Relaxed structures from a DFT study of interstitial Li next to interstitial O in Si (Fd-3m)

They can include metastable forms, forms that only their symmetry keeps from distorting, and reference structures, such as a clean host or a free molecule. Many lattices were held, and may come from another functional. Learned potentials proposed many of the starting structures, and made any amorphous part.

A supercell with the defect (1 Li, 1 O and 216 Si atoms, charge +1), relaxed in r2SCAN:
218
Lattice="16.3327 0 0 0 0 16.3327 0 -16.3327 0" pbc="T T T"
Si 0.679 -15.651 0.683
Si 6.122 -15.653 0.681
Si 11.558 -15.651 0.694
Si 3.403 -12.932 0.68
Si 8.843 -12.929 0.684
Si 14.286 -12.922 0.695
Si 0.683 -10.197 0.694
Si 6.125 -10.209 0.68
Si 11.567 -10.205 0.685
Si 3.408 -7.493 0.67
Si 8.848 -7.486 0.679
Si 14.29 -7.481 0.686
Si 0.681 -4.767 0.679
Si 6.132 -4.77 0.67
Si 11.571 -4.763 0.68
Si 3.404 -2.044 0.678
Si 8.849 -2.045 0.679
Si 14.289 -2.043 0.683
Si 4.763 -14.289 2.041
Si 10.202 -14.288 2.048
Si 15.651 -14.291 2.043
Si 2.043 -11.572 2.041
Si 7.485 -11.568 2.043
Si 12.926 -11.564 2.049
Si 4.766 -8.85 2.038
Si 10.208 -8.845 2.043
Si 15.65 -8.848 2.04
Si 2.046 -6.139 2.024
Si 7.49 -6.126 2.038
Si 12.931 -6.12 2.044
Si 4.776 -3.408 2.025
Si 10.213 -3.402 2.04
Si 15.652 -3.406 2.039
Si 2.044 -0.682 2.037
Si 7.504 -0.678 2.023
Si 12.928 -0.682 2.044
Si 3.405 -15.656 3.398
Si 8.846 -15.653 3.406
Si 14.292 -15.655 3.402
Si 0.681 -12.934 3.403
Si 6.125 -12.933 3.402
Si 11.565 -12.929 3.405
Si 3.406 -10.215 3.398
Si 8.848 -10.209 3.402
Si 14.289 -10.205 3.405
Si 0.688 -7.505 3.385
Si 6.131 -7.493 3.396
Si 11.572 -7.485 3.402
Si 3.42 -4.787 3.372
Si 8.858 -4.77 3.396
Si 14.292 -4.761 3.406
Si 6.164 -2.053 3.363
Si 0.687 -2.049 3.394
Si 11.571 -2.042 3.407
Si 15.655 -6.157 4.73
Si 2.058 -3.432 4.722
Si 4.829 -0.676 4.699
Si 2.045 -14.291 4.766
Si 7.487 -14.289 4.764
Si 12.922 -14.301 4.758
Si 4.767 -11.571 4.761
Si 10.207 -11.568 4.766
Si 15.657 -11.565 4.759
Si 2.046 -8.859 4.755
Si 7.489 -8.85 4.762
Si 12.931 -8.844 4.765
Si 4.773 -6.135 4.754
Si 10.215 -6.126 4.762
Si 7.503 -3.408 4.752
Si 12.934 -3.397 4.773
Si 10.21 -0.681 4.766
Si 15.65 -0.697 4.754
Si 3.533 -2.112 5.995
Si 0.688 -15.681 6.108
Si 6.13 -15.656 6.123
Si 11.571 -15.657 6.132
Si 3.403 -12.93 6.125
Si 8.847 -12.932 6.124
Si 14.265 -12.912 6.101
Si 0.68 -10.209 6.125
Si 6.129 -10.215 6.121
Si 11.569 -10.206 6.123
Si 3.417 -7.508 6.111
Si 8.858 -7.493 6.119
Si 14.293 -7.486 6.125
Si 0.71 -4.828 6.066
Si 6.155 -4.787 6.108
Si 11.571 -4.763 6.128
Si 8.849 -2.044 6.123
Si 14.306 -2.042 6.14
Si 2.209 -0.765 7.318
Si 15.672 -3.495 7.405
Si 4.762 -14.291 7.482
Si 10.205 -14.29 7.488
Si 15.608 -14.266 7.474
Si 2.044 -11.569 7.484
Si 7.486 -11.572 7.485
Si 12.922 -11.561 7.493
Si 4.773 -8.859 7.482
Si 10.211 -8.848 7.486
Si 15.652 -8.848 7.484
Si 2.058 -6.156 7.469
Si 7.503 -6.139 7.482
Si 12.932 -6.123 7.488
Si 4.806 -3.432 7.47
Si 10.208 -3.404 7.486
Si 7.49 -0.682 7.484
Si 12.932 -0.679 7.507
Si 0.934 -2.284 8.593
Li 0.694 -15.796 8.834
Si 3.419 -15.681 8.839
Si 8.844 -15.651 8.848
Si 6.125 -12.934 8.847
Si 11.517 -12.882 8.849
Si 3.402 -10.209 8.847
Si 8.833 -10.197 8.845
Si 14.289 -10.204 8.848
Si 0.684 -7.491 8.844
Si 6.142 -7.505 8.84
Si 11.569 -7.486 8.847
Si 3.461 -4.828 8.818
Si 8.849 -4.767 8.847
Si 14.304 -4.768 8.848
Si 6.134 -2.049 8.84
Si 14.156 -15.544 8.9
Si 0.673 -12.917 8.854
Si 11.56 -2.039 8.853
O 0.098 -1.133 9.423
Si 7.484 -14.291 10.209
Si 4.768 -11.565 10.203
Si 15.64 -11.562 10.22
Si 10.176 -11.538 10.219
Si 2.043 -8.848 10.208
Si 7.487 -8.848 10.21
Si 12.927 -8.845 10.21
Si 4.797 -6.157 10.205
Si 10.207 -6.126 10.208
Si 15.654 -6.134 10.206
Si 2.122 -3.494 10.189
Si 7.489 -3.406 10.208
Si 12.924 -3.403 10.201
Si 4.774 -0.697 10.21
Si 10.201 -0.677 10.213
Si 2.054 -14.266 10.252
Si 12.837 -14.196 10.254
Si 15.368 -0.457 10.492
Si 6.125 -15.655 11.569
Si 11.535 -15.638 11.589
Si 3.426 -12.912 11.595
Si 8.833 -12.922 11.575
Si 14.264 -12.889 11.596
Si 0.679 -10.204 11.571
Si 6.123 -10.205 11.571
Si 11.553 -10.19 11.576
Si 3.403 -7.486 11.567
Si 8.841 -7.481 11.57
Si 14.29 -7.488 11.57
Si 0.679 -4.768 11.557
Si 6.121 -4.761 11.568
Si 11.569 -4.767 11.568
Si 3.387 -2.042 11.554
Si 8.844 -2.042 11.572
Si 0.628 -15.545 11.703
Si 14.192 -2.067 11.668
Si 4.769 -14.301 12.938
Si 10.184 -14.277 12.948
Si 2.034 -11.561 12.939
Si 7.478 -11.564 12.935
Si 4.762 -8.844 12.93
Si 10.198 -8.834 12.936
Si 15.65 -8.845 12.933
Si 2.039 -6.123 12.928
Si 7.483 -6.12 12.93
Si 12.931 -6.125 12.93
Si 4.754 -3.397 12.926
Si 10.208 -3.401 12.929
Si 15.659 -3.403 12.936
Si 2.02 -0.679 12.928
Si 7.484 -0.682 12.932
Si 15.607 -14.196 13.023
Si 12.908 -11.537 12.952
Si 12.873 -0.654 12.987
Si 3.395 -15.657 14.289
Si 8.833 -15.651 14.302
Si 14.271 -15.638 14.325
Si 0.678 -12.882 14.343
Si 6.122 -12.929 14.296
Si 11.558 -12.922 14.302
Si 3.405 -10.206 14.291
Si 8.843 -10.205 14.294
Si 14.285 -10.19 14.307
Si 0.68 -7.486 14.291
Si 6.125 -7.485 14.289
Si 11.566 -7.48 14.294
Si 3.4 -4.763 14.289
Si 8.847 -4.763 14.289
Si 14.292 -4.767 14.291
Si 0.674 -2.039 14.301
Si 6.121 -2.042 14.29
Si 11.538 -2.041 14.322
Si 2.041 -8.848 15.649
Si 4.765 -6.126 15.646
Si 7.488 -3.402 15.647
Si 2.039 -14.29 15.655
Si 7.479 -14.288 15.658
Si 12.912 -14.278 15.676
Si 4.762 -11.568 15.653
Si 10.201 -11.563 15.659
Si 15.642 -11.538 15.684
Si 7.484 -8.845 15.652
Si 12.924 -8.834 15.662
Si 10.207 -6.121 15.653
Si 15.652 -6.126 15.653
Si 2.041 -3.404 15.652
Si 12.931 -3.401 15.652
Si 4.762 -0.681 15.65
Si 10.193 -0.674 15.667
Si 15.647 -0.677 15.659
